Relaxed structures: Fm-3m Pt(111) on P-3m1 Ni2In3(0001)

9 cells of Pt(111) on 4 of Ni2In3(0001), with [01-1] along [11-20]; the film is strained by +4.9% and +4.9% in the plane and −5.3% along its normal. The learned potential PET-MAD placed the film on the substrate, for up to three pairs of terminations. DFT then relaxed up to 6 Å on each side of the interface, with the rest of the substrate held and the rest of the film rigid, and the same atoms of each slab alone.

The interface (In36Ni24Pt54), relaxed in r2SCAN+rVV10:
114
Lattice="8.7541 0 0 -4.3771 7.5813 0 0 0 40.32" pbc="T T F"
In 0.007 2.527 6.718
In 4.384 2.527 6.718
In -2.182 6.318 6.718
In 2.195 6.318 6.718
Ni 2.192 1.262 7.801
Ni 6.569 1.262 7.801
Ni 0.004 5.053 7.801
Ni 4.381 5.053 7.801
In -2.187 3.789 8.513
In 2.19 3.789 8.513
In -4.376 7.579 8.513
In 0.001 7.579 8.513
Ni 0 2.526 9.372
Ni 4.377 2.526 9.372
Ni -2.188 6.316 9.372
Ni 2.189 6.316 9.372
In 2.189 1.263 10.413
In 6.566 1.263 10.413
In 0 5.054 10.413
In 4.377 5.054 10.413
In 0 2.527 11.964
In 4.377 2.527 11.964
In -2.188 6.318 11.964
In 2.189 6.318 11.964
Ni 2.188 1.264 13.082
Ni 6.566 1.264 13.082
Ni 0 5.054 13.082
Ni 4.377 5.054 13.082
In 0 0 13.826
In 4.377 0 13.826
In -2.189 3.791 13.826
In 2.188 3.791 13.826
Ni 0 2.527 14.57
Ni 4.377 2.527 14.57
Ni -2.188 6.318 14.57
Ni 2.189 6.318 14.57
In 2.188 1.264 15.688
In 6.566 1.264 15.688
In 0 5.054 15.688
In 4.377 5.054 15.688
In -0.084 2.484 17.214
In 4.452 2.484 17.209
In 2.184 6.413 17.214
In -2.193 6.321 17.296
Ni 2.186 1.237 18.321
Ni -0.023 5.067 18.311
Ni 4.399 5.069 18.321
Ni 6.565 1.264 18.39
In 2.187 3.792 18.695
In -2.191 3.913 19.264
In -4.279 7.525 19.275
In -0.107 7.522 19.264
Ni -0.029 2.515 19.741
Ni 4.397 2.515 19.728
Ni 2.184 6.349 19.741
Ni -2.187 6.316 20.845
In 6.547 1.274 20.937
In 2.19 1.685 20.869
In 4.013 4.842 20.869
In 0.351 4.851 20.862
Pt 0.618 2.889 22.739
Pt 2.184 5.602 22.739
Pt 3.765 2.881 22.761
Pt 5.029 0.365 22.939
Pt 8.111 0.372 22.908
Pt 6.575 3.044 22.939
Pt 2.203 0.295 23.012
Pt -0.822 5.529 23.025
Pt 5.223 5.527 23.013
Pt 2.189 3.79 24.939
Pt 0.74 1.3 25.084
Pt 3.645 1.303 25.102
Pt 6.587 1.251 25.065
Pt -0.673 3.77 25.102
Pt 5.072 3.774 25.102
Pt 0.776 6.279 25.102
Pt 3.621 6.291 25.083
Pt -2.193 6.321 25.259
Pt -0.72 2.093 27.23
Pt 2.199 2.126 27.209
Pt 5.134 2.09 27.224
Pt 0.771 4.608 27.223
Pt 3.635 4.613 27.209
Pt 2.204 7.157 27.23
Pt -2.168 4.576 27.253
Pt -3.676 7.176 27.256
Pt -0.67 7.17 27.253
Pt 2.198 0.415 29.351
Pt 5.116 0.415 29.351
Pt 8.034 0.415 29.351
Pt 0.739 2.942 29.351
Pt 3.657 2.942 29.351
Pt 6.575 2.942 29.351
Pt -0.72 5.469 29.351
Pt 2.198 5.469 29.351
Pt 5.116 5.469 29.351
Pt 0.739 1.259 31.477
Pt 3.657 1.259 31.477
Pt 6.575 1.259 31.477
Pt -0.72 3.786 31.477
Pt 2.198 3.786 31.477
Pt 5.116 3.786 31.477
Pt -2.179 6.313 31.477
Pt 0.739 6.313 31.477
Pt 3.657 6.313 31.477
Pt -0.721 2.106 33.631
Pt 2.197 2.106 33.631
Pt 5.115 2.106 33.631
Pt -2.18 4.633 33.631
Pt 0.738 4.633 33.631
Pt 3.656 4.633 33.631
Pt -3.639 7.16 33.631
Pt -0.721 7.16 33.631
Pt 2.197 7.16 33.631

The strained slab of Fm-3m Pt(111) alone (Pt54), relaxed in r2SCAN+rVV10:
54
Lattice="8.7541 0 0 -4.3771 7.5813 0 0 0 24" pbc="T T F"
Pt 2.195 0.418 6.684
Pt 5.113 0.418 6.684
Pt 8.031 0.418 6.684
Pt 0.736 2.946 6.684
Pt 3.654 2.946 6.684
Pt 6.572 2.946 6.684
Pt -0.723 5.473 6.684
Pt 2.195 5.473 6.684
Pt 5.113 5.473 6.684
Pt 0.747 1.253 8.844
Pt 3.665 1.253 8.844
Pt 6.583 1.253 8.844
Pt -0.712 3.78 8.844
Pt 2.206 3.78 8.844
Pt 5.124 3.78 8.844
Pt -2.171 6.307 8.844
Pt 0.747 6.307 8.844
Pt 3.665 6.307 8.844
Pt -0.711 2.093 10.949
Pt 2.207 2.093 10.949
Pt 5.125 2.093 10.95
Pt -2.17 4.62 10.949
Pt 0.748 4.62 10.949
Pt 3.666 4.62 10.949
Pt -3.629 7.147 10.949
Pt -0.711 7.147 10.949
Pt 2.207 7.147 10.949
Pt 2.202 0.411 13.068
Pt 5.12 0.411 13.068
Pt 8.038 0.411 13.068
Pt 0.743 2.938 13.068
Pt 3.661 2.938 13.068
Pt 6.579 2.938 13.068
Pt -0.716 5.465 13.068
Pt 2.202 5.465 13.068
Pt 5.12 5.465 13.068
Pt 0.743 1.255 15.194
Pt 3.661 1.255 15.194
Pt 6.579 1.255 15.194
Pt -0.717 3.782 15.194
Pt 2.201 3.782 15.194
Pt 5.12 3.782 15.194
Pt -2.175 6.309 15.194
Pt 0.743 6.309 15.194
Pt 3.661 6.309 15.194
Pt -0.717 2.101 17.348
Pt 2.201 2.101 17.348
Pt 5.119 2.101 17.348
Pt -2.176 4.629 17.348
Pt 0.742 4.629 17.348
Pt 3.66 4.629 17.348
Pt -3.635 7.156 17.348
Pt -0.717 7.156 17.348
Pt 2.201 7.156 17.348
